Relaxed crystal structures

Mg2CdTeO6 (R3), relaxed in r2SCAN:
{"group": "R3", "cell": {"a": 5.264, "c": 14.248}, "sites": [["Mg", "3a", 0, 0, 0], ["Mg", "3a", 0, 0, 0.4881], ["Cd", "3a", 0, 0, 0.2138], ["Te", "3a", 0, 0, 0.6911], ["O", "9b", 0.0084, 0.652, 0.4245], ["O", "9b", 0.0328, 0.2965, 0.6027]]}
